Relaxed surfaces of Sc5Co2Ir (I4/mcm)

Miller indices refer to the conventional cell with roughly a = 6.7 Å, c = 13.3 Å. A slab's termination, or an adsorbate's site, needn't be the most stable one. Unless it was free, the lattice is the bulk crystal's, which may come from another functional.

A (102) slab with H added as an adsorbate (16 Co, 1 H, 8 Ir and 40 Sc atoms, net moment 0.4 μB), relaxed in r2SCAN with the first 32 atoms held:
65
Lattice="6.5775 0 0 0 18.9319 0 0 0 23.0872" pbc="T T F"
Sc 4.22 7.207 6.199
Sc 2.357 16.673 6.199
Sc 6.554 0.057 6.505
Co 2.591 0.516 6.475
Sc 0.023 9.523 6.505
Co 3.986 9.982 6.475
Sc 1.288 2.948 6.732
Sc 5.289 12.414 6.732
Sc 1.14 6.465 6.927
Sc 5.436 15.931 6.927
Ir 3.2 4.803 7.147
Ir 3.377 14.269 7.147
Sc 4.428 2.321 7.36
Co 2.324 8.781 7.379
Sc 2.149 11.787 7.36
Co 4.253 18.247 7.379
Co 5.746 7.799 8.096
Co 0.831 17.265 8.096
Sc 5.406 4.992 8.694
Sc 1.171 14.458 8.694
Sc 2.108 0.608 8.892
Sc 4.468 10.074 8.892
Ir 6.558 2.502 9.058
Sc 3.256 7.129 9.077
Ir 0.019 11.968 9.058
Sc 3.321 16.595 9.077
Sc 2.089 4.335 9.429
Co 0.642 6.809 9.438
Sc 4.488 13.801 9.429
Co 5.934 16.275 9.438
Sc 1.167 9.426 9.583
Sc 5.409 18.892 9.583
Sc 4.459 2.651 11.006
Sc 2.12 12.099 11.009
Co 2.637 14.725 11.147
Co 3.935 5.276 11.153
Sc 5.371 7.75 11.158
Sc 1.203 17.195 11.153
Ir 3.317 0.102 11.527
Sc 6.549 4.955 11.508
Sc 0.047 14.398 11.492
Ir 3.274 9.577 11.55
Sc 1.18 2 11.704
Sc 5.41 11.475 11.699
Sc 2.135 7.09 11.899
Sc 4.467 16.532 11.886
Co 2.466 4.275 12.493
Co 4.103 13.727 12.481
Sc 5.446 0.266 13.223
Co 5.626 3.286 13.206
Sc 1.131 9.744 13.244
Co 0.942 12.699 13.175
Ir 6.497 7.236 13.422
Ir 0.099 16.711 13.437
Sc 4.43 5.599 13.667
Sc 2.158 15.054 13.654
Sc 2.008 18.577 13.85
Sc 4.641 9.151 13.884
Co 0.69 2.04 14.11
Sc 3.316 2.528 14.072
Co 5.878 11.463 14.108
Sc 3.278 11.982 14.058
Sc 5.682 14.278 14.339
Sc 0.928 4.824 14.387
H 4.76 10.864 15.147

A (102) slab with S added as an adsorbate (16 Co, 8 Ir, 1 S and 40 Sc atoms, net moment 0.4 μB), relaxed in r2SCAN with the first 32 atoms held:
65
Lattice="6.5775 0 0 0 18.9319 0 0 0 23.0872" pbc="T T F"
Sc 4.22 7.207 6.199
Sc 2.357 16.673 6.199
Sc 6.554 0.057 6.505
Co 2.591 0.516 6.475
Sc 0.023 9.523 6.505
Co 3.986 9.982 6.475
Sc 1.288 2.948 6.732
Sc 5.289 12.414 6.732
Sc 1.14 6.465 6.927
Sc 5.436 15.931 6.927
Ir 3.2 4.803 7.147
Ir 3.377 14.269 7.147
Sc 4.428 2.321 7.36
Co 2.324 8.781 7.379
Sc 2.149 11.787 7.36
Co 4.253 18.247 7.379
Co 5.746 7.799 8.096
Co 0.831 17.265 8.096
Sc 5.406 4.992 8.694
Sc 1.171 14.458 8.694
Sc 2.108 0.608 8.892
Sc 4.468 10.074 8.892
Ir 6.558 2.502 9.058
Sc 3.256 7.129 9.077
Ir 0.019 11.968 9.058
Sc 3.321 16.595 9.077
Sc 2.089 4.335 9.429
Co 0.642 6.809 9.438
Sc 4.488 13.801 9.429
Co 5.934 16.275 9.438
Sc 1.167 9.426 9.583
Sc 5.409 18.892 9.583
Sc 4.465 2.651 11.022
Sc 2.11 12.114 10.997
Co 2.623 14.75 11.142
Co 3.932 5.271 11.158
Sc 5.377 7.75 11.163
Sc 1.193 17.233 11.179
Ir 3.308 0.136 11.456
Sc 6.553 4.945 11.513
Ir 3.269 9.581 11.528
Sc 0.023 14.425 11.537
Sc 1.174 1.984 11.719
Sc 5.395 11.482 11.687
Sc 2.111 7.104 11.899
Sc 4.438 16.569 11.891
Co 4.083 13.716 12.432
Co 2.444 4.296 12.492
Co 5.629 3.301 13.222
Sc 1.129 9.803 13.227
Co 0.967 12.776 13.194
Sc 5.403 0.26 13.329
Ir 6.484 7.316 13.447
Ir 0.113 16.813 13.483
Sc 4.439 5.638 13.656
Sc 2.17 15.196 13.708
Sc 4.558 9.15 13.853
Sc 2.162 18.523 13.866
Sc 3.323 2.585 14.085
Co 5.831 11.699 14.125
Sc 3.238 12.053 14.067
Co 0.722 2.137 14.156
Sc 0.939 4.914 14.396
Sc 5.49 14.501 14.4
S 4.1 16.848 14.568

A (102) slab with S added as an adsorbate (16 Co, 8 Ir, 1 S and 40 Sc atoms, net moment 0.1 μB), relaxed in r2SCAN with the first 32 atoms held:
65
Lattice="6.5775 0 0 0 18.9319 0 0 0 23.0872" pbc="T T F"
Sc 4.22 7.207 6.199
Sc 2.357 16.673 6.199
Sc 6.554 0.057 6.505
Co 2.591 0.516 6.475
Sc 0.023 9.523 6.505
Co 3.986 9.982 6.475
Sc 1.288 2.948 6.732
Sc 5.289 12.414 6.732
Sc 1.14 6.465 6.927
Sc 5.436 15.931 6.927
Ir 3.2 4.803 7.147
Ir 3.377 14.269 7.147
Sc 4.428 2.321 7.36
Co 2.324 8.781 7.379
Sc 2.149 11.787 7.36
Co 4.253 18.247 7.379
Co 5.746 7.799 8.096
Co 0.831 17.265 8.096
Sc 5.406 4.992 8.694
Sc 1.171 14.458 8.694
Sc 2.108 0.608 8.892
Sc 4.468 10.074 8.892
Ir 6.558 2.502 9.058
Sc 3.256 7.129 9.077
Ir 0.019 11.968 9.058
Sc 3.321 16.595 9.077
Sc 2.089 4.335 9.429
Co 0.642 6.809 9.438
Sc 4.488 13.801 9.429
Co 5.934 16.275 9.438
Sc 1.167 9.426 9.583
Sc 5.409 18.892 9.583
Sc 4.454 2.65 11.002
Sc 2.115 12.093 10.999
Co 3.923 5.262 11.145
Co 2.59 14.737 11.144
Sc 5.37 7.764 11.171
Sc 1.198 17.202 11.152
Ir 3.306 0.104 11.523
Sc 6.546 4.953 11.508
Sc 0.021 14.422 11.477
Ir 3.28 9.586 11.6
Sc 1.173 1.997 11.697
Sc 5.377 11.487 11.753
Sc 2.146 7.076 11.902
Sc 4.447 16.531 11.885
Co 2.456 4.26 12.495
Co 4.052 13.739 12.493
Sc 5.431 0.276 13.214
Co 5.621 3.274 13.201
Sc 1.089 9.712 13.169
Co 0.986 12.819 13.159
Ir 6.492 7.21 13.415
Ir 0.068 16.744 13.436
Sc 4.422 5.57 13.661
Sc 2.131 15.11 13.662
Sc 1.991 18.595 13.852
Sc 4.575 9.047 13.961
Co 0.695 2.054 14.11
Sc 3.31 2.525 14.078
Sc 3.177 12.005 14.104
Co 6.073 11.524 14.198
Sc 5.657 14.294 14.316
Sc 0.926 4.82 14.397
S 4.65 10.81 15.728

A (102) slab with S added as an adsorbate (16 Co, 8 Ir, 1 S and 40 Sc atoms, net moment 0.7 μB), relaxed in r2SCAN with the first 32 atoms held:
65
Lattice="6.5775 0 0 0 18.9319 0 0 0 23.0872" pbc="T T F"
Sc 4.22 7.207 6.199
Sc 2.357 16.673 6.199
Sc 6.554 0.057 6.505
Co 2.591 0.516 6.475
Sc 0.023 9.523 6.505
Co 3.986 9.982 6.475
Sc 1.288 2.948 6.732
Sc 5.289 12.414 6.732
Sc 1.14 6.465 6.927
Sc 5.436 15.931 6.927
Ir 3.2 4.803 7.147
Ir 3.377 14.269 7.147
Sc 4.428 2.321 7.36
Co 2.324 8.781 7.379
Sc 2.149 11.787 7.36
Co 4.253 18.247 7.379
Co 5.746 7.799 8.096
Co 0.831 17.265 8.096
Sc 5.406 4.992 8.694
Sc 1.171 14.458 8.694
Sc 2.108 0.608 8.892
Sc 4.468 10.074 8.892
Ir 6.558 2.502 9.058
Sc 3.256 7.129 9.077
Ir 0.019 11.968 9.058
Sc 3.321 16.595 9.077
Sc 2.089 4.335 9.429
Co 0.642 6.809 9.438
Sc 4.488 13.801 9.429
Co 5.934 16.275 9.438
Sc 1.167 9.426 9.583
Sc 5.409 18.892 9.583
Sc 4.453 2.574 11.013
Sc 2.144 12.128 11.003
Sc 5.348 7.726 11.144
Co 2.698 14.743 11.141
Co 3.9 5.26 11.183
Sc 1.213 17.241 11.161
Sc 1.203 1.957 11.535
Ir 3.279 9.589 11.497
Sc 0.034 14.432 11.511
Sc 6.495 4.873 11.61
Ir 3.304 0.131 11.671
Sc 5.428 11.474 11.673
Sc 2.056 7.079 11.851
Sc 4.458 16.603 11.935
Co 4.175 13.735 12.488
Co 2.456 4.277 12.601
Co 4.932 3.655 13.166
Sc 1.184 9.777 13.228
Co 0.972 12.712 13.18
Sc 5.558 0.365 13.406
Ir 6.471 7.353 13.434
Ir 0.104 16.64 13.402
Sc 2.18 14.978 13.643
Co 0.358 2.775 13.661
Sc 4.279 5.885 13.757
Sc 4.585 9.19 13.846
Sc 2.081 18.318 13.928
Sc 3.012 2.418 14.123
Co 5.861 11.601 14.116
Sc 3.281 12.006 14.071
Sc 0.864 5.07 14.443
Sc 5.637 14.305 14.424
S 0.928 1.231 15.133

A (102) slab (16 Co, 8 Ir and 40 Sc atoms), relaxed in r2SCAN with the first 32 atoms held:
64
Lattice="6.5775 0 0 0 18.9319 0 0 0 23.0872" pbc="T T F"
Sc 4.22 7.207 6.199
Sc 2.357 16.673 6.199
Sc 6.554 0.057 6.505
Co 2.591 0.516 6.475
Sc 0.023 9.523 6.505
Co 3.986 9.982 6.475
Sc 1.288 2.948 6.732
Sc 5.289 12.414 6.732
Sc 1.14 6.465 6.927
Sc 5.436 15.931 6.927
Ir 3.2 4.803 7.147
Ir 3.377 14.269 7.147
Sc 4.428 2.321 7.36
Co 2.324 8.781 7.379
Sc 2.149 11.787 7.36
Co 4.253 18.247 7.379
Co 5.746 7.799 8.096
Co 0.831 17.265 8.096
Sc 5.406 4.992 8.694
Sc 1.171 14.458 8.694
Sc 2.108 0.608 8.892
Sc 4.468 10.074 8.892
Ir 6.558 2.502 9.058
Sc 3.256 7.129 9.077
Ir 0.019 11.968 9.058
Sc 3.321 16.595 9.077
Sc 2.089 4.335 9.429
Co 0.642 6.809 9.438
Sc 4.488 13.801 9.429
Co 5.934 16.275 9.438
Sc 1.167 9.426 9.583
Sc 5.409 18.892 9.583
Sc 4.454 2.646 11.008
Sc 2.123 12.114 11.008
Co 3.931 5.265 11.149
Co 2.652 14.729 11.147
Sc 5.378 7.741 11.158
Sc 1.199 17.205 11.159
Ir 3.307 0.106 11.529
Sc 6.544 4.945 11.508
Ir 3.269 9.573 11.533
Sc 0.032 14.411 11.509
Sc 1.175 1.997 11.701
Sc 5.402 11.461 11.698
Sc 2.119 7.081 11.892
Sc 4.457 16.548 11.892
Co 2.458 4.272 12.494
Co 4.122 13.739 12.495
Sc 5.436 0.282 13.231
Co 5.612 3.296 13.21
Sc 1.141 9.744 13.233
Co 0.96 12.764 13.215
Ir 6.488 7.264 13.437
Ir 0.087 16.73 13.437
Sc 4.427 5.605 13.661
Sc 2.151 15.069 13.661
Sc 4.573 9.117 13.857
Sc 2 18.588 13.856
Co 0.694 2.082 14.115
Sc 3.31 2.544 14.085
Co 5.883 11.543 14.116
Sc 3.27 12.008 14.079
Sc 0.923 4.859 14.388
Sc 5.653 14.329 14.389

A (102) slab with CH3 added as an adsorbate (1 C, 16 Co, 3 H, 8 Ir and 40 Sc atoms, net moment 0.4 μB), relaxed in r2SCAN with the first 32 atoms held:
68
Lattice="6.5775 0 0 0 18.9319 0 0 0 23.0872" pbc="T T F"
Sc 4.22 7.207 6.199
Sc 2.357 16.673 6.199
Sc 6.554 0.057 6.505
Co 2.591 0.516 6.475
Sc 0.023 9.523 6.505
Co 3.986 9.982 6.475
Sc 1.288 2.948 6.732
Sc 5.289 12.414 6.732
Sc 1.14 6.465 6.927
Sc 5.436 15.931 6.927
Ir 3.2 4.803 7.147
Ir 3.377 14.269 7.147
Sc 4.428 2.321 7.36
Co 2.324 8.781 7.379
Sc 2.149 11.787 7.36
Co 4.253 18.247 7.379
Co 5.746 7.799 8.096
Co 0.831 17.265 8.096
Sc 5.406 4.992 8.694
Sc 1.171 14.458 8.694
Sc 2.108 0.608 8.892
Sc 4.468 10.074 8.892
Ir 6.558 2.502 9.058
Sc 3.256 7.129 9.077
Ir 0.019 11.968 9.058
Sc 3.321 16.595 9.077
Sc 2.089 4.335 9.429
Co 0.642 6.809 9.438
Sc 4.488 13.801 9.429
Co 5.934 16.275 9.438
Sc 1.167 9.426 9.583
Sc 5.409 18.892 9.583
Sc 4.467 2.653 11.008
Sc 2.098 12.103 11.015
Co 3.942 5.279 11.15
Sc 5.372 7.753 11.158
Co 2.654 14.716 11.15
Sc 1.205 17.191 11.15
Ir 3.322 0.102 11.525
Sc 6.557 4.959 11.508
Sc 0.048 14.395 11.491
Ir 3.267 9.583 11.562
Sc 1.188 2.003 11.704
Sc 5.385 11.477 11.718
Sc 2.144 7.091 11.909
Sc 4.472 16.536 11.886
Co 2.478 4.279 12.492
Co 4.122 13.734 12.492
Sc 5.453 0.271 13.223
Co 5.636 3.29 13.208
Sc 1.092 9.759 13.182
Co 0.894 12.67 13.194
Ir 6.505 7.252 13.428
Ir 0.106 16.716 13.436
Sc 2.158 15.048 13.643
Sc 4.446 5.61 13.668
Sc 2.021 18.579 13.846
Sc 4.65 9.15 13.896
Co 0.703 2.05 14.114
Sc 3.327 2.536 14.076
Sc 3.259 11.991 14.056
Co 5.814 11.448 14.164
Sc 5.681 14.307 14.333
Sc 0.94 4.833 14.387
C 4.637 10.774 15.783
H 4.481 9.713 16.085
H 3.708 11.243 16.178
H 5.41 11.107 16.483

A (102) slab with CH3 added as an adsorbate (1 C, 16 Co, 3 H, 8 Ir and 40 Sc atoms, net moment 0.9 μB), relaxed in r2SCAN with the first 32 atoms held:
68
Lattice="6.5775 0 0 0 18.9319 0 0 0 23.0872" pbc="T T F"
Sc 4.22 7.207 6.199
Sc 2.357 16.673 6.199
Sc 6.554 0.057 6.505
Co 2.591 0.516 6.475
Sc 0.023 9.523 6.505
Co 3.986 9.982 6.475
Sc 1.288 2.948 6.732
Sc 5.289 12.414 6.732
Sc 1.14 6.465 6.927
Sc 5.436 15.931 6.927
Ir 3.2 4.803 7.147
Ir 3.377 14.269 7.147
Sc 4.428 2.321 7.36
Co 2.324 8.781 7.379
Sc 2.149 11.787 7.36
Co 4.253 18.247 7.379
Co 5.746 7.799 8.096
Co 0.831 17.265 8.096
Sc 5.406 4.992 8.694
Sc 1.171 14.458 8.694
Sc 2.108 0.608 8.892
Sc 4.468 10.074 8.892
Ir 6.558 2.502 9.058
Sc 3.256 7.129 9.077
Ir 0.019 11.968 9.058
Sc 3.321 16.595 9.077
Sc 2.089 4.335 9.429
Co 0.642 6.809 9.438
Sc 4.488 13.801 9.429
Co 5.934 16.275 9.438
Sc 1.167 9.426 9.583
Sc 5.409 18.892 9.583
Sc 4.448 2.665 11.004
Sc 2.173 12.076 11.067
Co 3.913 5.284 11.155
Sc 5.353 7.77 11.179
Co 2.73 14.677 11.243
Sc 1.209 17.202 11.15
Ir 3.302 0.128 11.512
Sc 6.53 4.967 11.498
Ir 3.244 9.575 11.514
Sc 5.425 11.35 11.519
Sc 0.074 14.364 11.585
Sc 1.161 2.023 11.697
Sc 2.053 7.148 11.91
Sc 4.501 16.567 11.865
Co 2.416 4.338 12.494
Co 4.229 13.602 12.604
Co 5.598 3.351 13.204
Sc 5.404 0.326 13.252
Co 1.211 12.909 13.299
Sc 1.156 9.861 13.425
Ir 0.115 16.797 13.443
Ir 6.434 7.412 13.48
Sc 4.403 5.699 13.645
Co 5.739 12.176 13.719
Sc 2.258 15.208 13.695
Sc 4.462 9.246 13.848
Sc 2.016 18.66 13.842
Co 0.686 2.168 14.124
Sc 3.295 2.631 14.077
Sc 3.184 12.013 14.309
Sc 0.887 4.98 14.378
Sc 5.76 14.581 14.549
C 2.661 9.94 15.496
H 1.682 9.45 15.663
H 3.342 9.194 15.946
H 2.658 10.739 16.26

A (102) slab (16 Co, 8 Ir and 40 Sc atoms, net moment 0.6 μB), relaxed in r2SCAN with the first 32 atoms held:
64
Lattice="6.5775 0 0 0 18.9319 0 0 0 23.0872" pbc="T T F"
Sc 4.22 7.207 6.199
Sc 2.357 16.673 6.199
Sc 6.554 0.057 6.505
Co 2.591 0.516 6.475
Sc 0.023 9.523 6.505
Co 3.986 9.982 6.475
Sc 1.288 2.948 6.732
Sc 5.289 12.414 6.732
Sc 1.14 6.465 6.927
Sc 5.436 15.931 6.927
Ir 3.2 4.803 7.147
Ir 3.377 14.269 7.147
Sc 4.428 2.321 7.36
Co 2.324 8.781 7.379
Sc 2.149 11.787 7.36
Co 4.253 18.247 7.379
Co 5.746 7.799 8.096
Co 0.831 17.265 8.096
Sc 5.406 4.992 8.694
Sc 1.171 14.458 8.694
Sc 2.108 0.608 8.892
Sc 4.468 10.074 8.892
Ir 6.558 2.502 9.058
Sc 3.256 7.129 9.077
Ir 0.019 11.968 9.058
Sc 3.321 16.595 9.077
Sc 2.089 4.335 9.429
Co 0.642 6.809 9.438
Sc 4.488 13.801 9.429
Co 5.934 16.275 9.438
Sc 1.167 9.426 9.583
Sc 5.409 18.892 9.583
Sc 4.449 2.662 11.005
Sc 2.174 12.092 11.055
Sc 1.204 17.204 11.148
Co 3.92 5.28 11.16
Sc 5.376 7.76 11.165
Co 2.74 14.67 11.248
Ir 3.298 0.127 11.513
Sc 6.537 4.963 11.505
Ir 3.265 9.566 11.488
Sc 5.428 11.376 11.505
Sc 0.071 14.373 11.589
Sc 1.161 2.021 11.696
Sc 2.081 7.125 11.913
Sc 4.489 16.567 11.869
Co 2.424 4.334 12.503
Co 4.2 13.549 12.643
Sc 5.402 0.32 13.249
Co 5.594 3.349 13.207
Sc 1.146 9.862 13.288
Co 1.178 12.872 13.303
Ir 0.106 16.782 13.437
Ir 6.464 7.386 13.466
Sc 4.417 5.696 13.657
Sc 2.241 15.197 13.692
Sc 4.535 9.238 13.806
Co 5.711 12.123 13.764
Sc 2.014 18.651 13.84
Co 0.688 2.177 14.126
Sc 3.3 2.622 14.08
Sc 0.907 4.965 14.393
Sc 3.133 12.075 14.405
Sc 5.744 14.571 14.545

A (001) slab (8 Co, 4 Ir and 20 Sc atoms), relaxed in r2SCAN:
32
Lattice="6.5775 0 0 0 6.5775 0 0 0 28.5148" pbc="T T F"
Ir 0 0 7.961
Sc 2.049 1.162 9.004
Sc 5.416 2.049 9.004
Sc 1.162 4.528 9.004
Sc 4.528 5.416 9.004
Co 4.015 0.8 10.773
Co 0.8 2.563 10.773
Co 5.777 4.015 10.773
Co 2.563 5.777 10.773
Sc 0 0 10.863
Sc 3.289 3.289 10.948
Sc 2.108 1.169 12.819
Sc 5.408 2.108 12.819
Sc 1.169 4.469 12.819
Sc 4.469 5.408 12.819
Ir 0 0 14.234
Ir 3.289 3.289 14.279
Sc 4.458 1.18 15.695
Sc 1.18 2.119 15.695
Sc 5.397 4.458 15.695
Sc 2.119 5.397 15.695
Sc 0 0 17.566
Co 2.488 0.726 17.74
Co 5.851 2.488 17.74
Sc 3.289 3.289 17.65
Co 0.726 4.089 17.74
Co 4.089 5.851 17.74
Sc 4.45 1.239 19.509
Sc 1.239 2.127 19.509
Sc 5.338 4.45 19.509
Sc 2.127 5.338 19.509
Ir 3.289 3.289 20.552

A (001) slab (8 Co, 4 Ir and 20 Sc atoms, net moment 0.5 μB), relaxed in r2SCAN with the first 16 atoms held:
32
Lattice="6.5775 0 0 0 6.5775 0 0 0 27.0722" pbc="T T F"
Sc 0 0 10.854
Co 4.048 0.759 10.854
Co 0.759 2.53 10.854
Sc 3.289 3.289 10.854
Co 5.818 4.048 10.854
Co 2.53 5.818 10.854
Sc 2.115 1.174 12.815
Sc 5.403 2.115 12.815
Sc 1.174 4.463 12.815
Sc 4.463 5.403 12.815
Ir 0 0 14.257
Ir 3.289 3.289 14.257
Sc 4.463 1.174 15.7
Sc 1.174 2.115 15.7
Sc 5.403 4.463 15.7
Sc 2.115 5.403 15.7
Ir 0 0 7.991
Ir 3.289 3.289 7.991
Sc 2.082 1.207 8.94
Sc 5.37 2.082 8.94
Sc 1.207 4.496 8.94
Sc 4.496 5.37 8.94
Sc 0 0 17.567
Sc 3.289 3.289 17.567
Co 2.489 0.8 17.867
Co 5.777 2.489 17.867
Co 0.8 4.089 17.867
Co 4.089 5.777 17.867
Sc 4.48 1.192 19.48
Sc 1.192 2.097 19.48
Sc 5.386 4.48 19.48
Sc 2.097 5.386 19.48

A (102) slab (24 Co, 12 Ir and 60 Sc atoms), relaxed in r2SCAN:
96
Lattice="6.5775 0 0 0 18.9319 0 0 0 27.8174" pbc="T T F"
Sc 4.202 7.162 7.443
Sc 2.375 16.628 7.443
Sc 6.54 0.029 7.718
Co 2.544 0.508 7.653
Sc 0.037 9.495 7.718
Co 4.033 9.974 7.652
Sc 1.264 2.945 7.934
Sc 5.312 12.411 7.933
Sc 1.138 6.483 8.246
Sc 5.439 15.949 8.246
Ir 3.173 4.783 8.402
Ir 3.404 14.249 8.402
Sc 4.402 2.297 8.568
Co 2.384 8.772 8.592
Sc 2.175 11.763 8.568
Co 4.193 18.237 8.592
Co 5.724 7.769 9.327
Co 0.854 17.235 9.326
Sc 5.383 4.963 9.927
Sc 1.194 14.429 9.927
Sc 2.095 0.572 10.092
Sc 4.481 10.038 10.092
Ir 6.528 2.455 10.252
Ir 0.049 11.921 10.252
Sc 3.286 7.131 10.39
Sc 3.291 16.597 10.389
Sc 2.055 4.299 10.664
Sc 4.521 13.765 10.664
Co 0.539 6.802 10.792
Sc 1.167 9.379 10.773
Co 6.039 16.268 10.792
Sc 5.41 18.844 10.773
Sc 4.459 2.62 12.163
Sc 2.117 12.085 12.163
Co 4.048 5.375 12.352
Co 2.529 14.841 12.352
Sc 5.408 7.773 12.577
Sc 1.169 17.239 12.577
Ir 3.286 0.115 12.692
Ir 3.291 9.581 12.692
Sc 1.159 1.955 12.823
Sc 6.56 4.935 12.778
Sc 5.418 11.421 12.823
Sc 0.017 14.401 12.778
Sc 2.11 7.132 13.231
Sc 4.467 16.598 13.231
Co 2.478 4.29 13.353
Co 4.099 13.756 13.353
Co 5.767 3.216 14.464
Co 0.81 12.682 14.464
Sc 5.399 0.374 14.586
Sc 1.178 9.84 14.586
Sc 3.271 2.571 15.039
Sc 4.448 5.55 14.995
Sc 3.306 12.037 15.039
Sc 2.129 15.016 14.995
Ir 6.575 7.391 15.126
Ir 0.002 16.857 15.126
Sc 4.458 9.198 15.24
Sc 2.119 18.664 15.24
Co 0.759 2.13 15.465
Co 5.818 11.596 15.465
Sc 1.171 4.886 15.654
Sc 5.406 14.352 15.654
Co 3.827 0.703 17.025
Sc 2.121 7.593 17.044
Co 2.75 10.169 17.025
Sc 4.456 17.059 17.044
Sc 5.344 3.207 17.153
Sc 1.233 12.673 17.153
Sc 6.575 0.375 17.428
Sc 0.002 9.841 17.428
Ir 3.24 5.05 17.565
Ir 3.337 14.516 17.565
Sc 5.384 6.933 17.725
Sc 1.193 16.399 17.726
Sc 2.094 2.543 17.89
Sc 4.483 12.009 17.89
Co 4.142 9.202 18.491
Co 2.435 18.668 18.491
Sc 1.113 5.209 19.249
Co 0.905 8.2 19.225
Sc 5.464 14.675 19.249
Co 5.673 17.666 19.225
Ir 6.462 2.723 19.415
Ir 0.115 12.189 19.415
Sc 4.427 1.022 19.572
Sc 2.15 10.489 19.572
Sc 4.553 4.561 19.884
Sc 2.024 14.027 19.884
Sc 3.251 7.477 20.099
Sc 3.326 16.943 20.099
Co 5.833 6.998 20.165
Co 0.744 16.463 20.165
Sc 0.914 0.344 20.374
Sc 5.664 9.81 20.374

A (112) slab (24 Co, 12 Ir and 60 Sc atoms), relaxed in r2SCAN:
96
Lattice="9.302 0 0 0 16.4891 0 0 0 26.4208" pbc="T T F"
Sc 4.628 5.931 7.516
Sc 0.023 14.175 7.516
Sc 7.184 7.603 8.121
Sc 6.769 15.847 8.121
Sc 5.295 2.641 8.326
Sc 8.658 10.886 8.326
Sc 8.674 2.659 8.406
Sc 5.279 10.904 8.407
Co 6.706 5.022 8.479
Co 7.248 13.266 8.479
Sc 2.177 6.975 9.18
Sc 2.474 15.22 9.18
Ir 0.026 0.135 9.327
Co 3.662 4.454 9.287
Ir 4.625 8.38 9.326
Co 0.989 12.698 9.288
Co 1.443 4.329 9.43
Co 3.208 12.573 9.43
Ir 4.732 0.261 9.583
Sc 2.335 1.835 9.62
Ir 9.221 8.505 9.583
Sc 2.317 10.079 9.62
Co 6.99 3.566 10.097
Co 6.963 11.81 10.097
Sc 8.679 5.85 10.385
Sc 5.274 14.094 10.385
Sc 5.348 6 10.484
Sc 8.606 14.244 10.484
Sc 7.085 0.991 10.754
Sc 6.869 9.236 10.754
Sc 0.067 3.02 11.331
Sc 4.7 2.975 11.287
Sc 9.253 11.22 11.287
Sc 4.585 11.264 11.331
Sc 2.382 5.004 11.802
Sc 2.269 13.249 11.803
Sc 4.049 0.027 12.143
Sc 0.741 0.059 12.058
Sc 0.602 8.271 12.143
Sc 3.911 8.303 12.057
Co 2.381 2.288 12.316
Co 2.27 10.533 12.316
Sc 7.009 4.25 12.944
Sc 6.944 12.495 12.944
Co 5.995 1.685 13.21
Co 8.148 1.685 13.21
Ir 9.26 5.763 13.173
Ir 4.693 5.852 13.247
Co 5.806 9.93 13.21
Co 7.958 9.93 13.21
Ir 4.693 14.007 13.174
Ir 9.26 14.097 13.247
Sc 6.944 7.364 13.477
Sc 7.009 15.609 13.477
Co 2.381 1.082 14.105
Co 2.27 9.326 14.105
Sc 4.049 3.344 14.277
Sc 0.602 11.588 14.278
Sc 0.741 3.311 14.363
Sc 3.911 11.556 14.363
Sc 2.269 6.61 14.618
Sc 2.382 14.855 14.619
Sc 0.067 0.35 15.09
Sc 4.7 0.395 15.134
Sc 4.585 8.595 15.09
Sc 9.253 8.64 15.134
Sc 7.085 2.379 15.667
Sc 6.869 10.623 15.667
Sc 8.606 5.615 15.936
Sc 5.348 13.86 15.937
Sc 5.274 5.765 16.036
Sc 8.679 14.01 16.036
Co 6.963 8.049 16.324
Co 6.99 16.294 16.324
Sc 2.335 1.536 16.8
Ir 4.732 3.109 16.838
Sc 2.317 9.78 16.8
Ir 9.221 11.354 16.838
Co 3.208 7.286 16.991
Co 1.443 15.53 16.991
Ir 0.026 3.235 17.094
Co 0.989 7.161 17.133
Ir 4.625 11.479 17.094
Co 3.662 15.406 17.133
Sc 2.474 4.64 17.241
Sc 2.177 12.884 17.241
Co 7.248 6.593 17.941
Co 6.706 14.838 17.942
Sc 8.674 0.711 18.014
Sc 5.279 8.955 18.014
Sc 5.295 0.729 18.095
Sc 8.658 8.974 18.095
Sc 6.769 4.012 18.299
Sc 7.184 12.256 18.3
Sc 0.023 5.684 18.905
Sc 4.628 13.929 18.905

A (101) slab (16 Co, 8 Ir and 40 Sc atoms), relaxed in r2SCAN:
64
Lattice="6.5775 0 0 0 15.1204 0 0 0 26.7451" pbc="T T F"
Sc 3.887 14.624 7.521
Sc 4.402 3.427 7.778
Sc 0.919 11.888 7.794
Co 3.079 5.529 8.149
Sc 1.289 3.556 8.571
Sc 4.334 10.898 8.555
Co 5.34 13.121 8.637
Ir 3.117 1.515 9.118
Ir 6.484 9.509 9.235
Co 2.68 12.891 9.174
Sc 0.846 14.845 9.229
Sc 4.613 7.377 9.255
Co 5.718 4.91 9.472
Sc 1.241 6.872 9.846
Sc 3.345 4.72 10.423
Sc 4.335 14.539 10.479
Sc 5.401 2.359 10.589
Sc 6.48 12.128 10.551
Sc 2.065 9.899 10.698
Co 3.751 11.952 10.945
Co 0.644 4.401 10.998
Sc 2.016 1.979 11.446
Sc 5.324 9.457 11.543
Ir 3.282 7.642 11.76
Ir 6.544 0.139 11.916
Sc 5.481 6.034 12.264
Sc 2.038 13.432 12.349
Co 4.128 3.653 12.634
Co 0.778 11.079 12.845
Sc 2.089 5.59 13.079
Sc 5.379 13.061 13.23
Sc 6.561 3.292 13.359
Sc 3.304 10.805 13.386
Sc 4.487 1.036 13.514
Sc 1.199 8.507 13.666
Co 2.509 3.018 13.9
Co 5.737 10.443 14.111
Sc 1.25 0.664 14.395
Sc 4.384 8.063 14.48
Ir 3.321 13.958 14.829
Ir 0.006 6.455 14.984
Sc 4.541 4.64 15.202
Sc 1.272 12.118 15.299
Co 2.644 9.696 15.745
Co 6.114 2.145 15.799
Sc 1.223 4.198 16.047
Sc 3.386 1.97 16.193
Sc 4.464 11.738 16.155
Sc 6.52 9.377 16.321
Sc 5.53 14.678 16.266
Sc 2.047 7.225 16.898
Co 4.148 9.187 17.271
Ir 3.381 4.588 17.51
Sc 5.252 6.72 17.49
Sc 2.442 14.373 17.516
Co 0.608 1.207 17.57
Ir 0.17 12.582 17.626
Co 4.526 0.977 18.107
Sc 5.532 3.2 18.189
Sc 1.999 10.541 18.173
Co 0.209 8.568 18.595
Sc 2.369 2.209 18.951
Sc 5.464 10.669 18.966
Sc 5.979 14.595 19.224
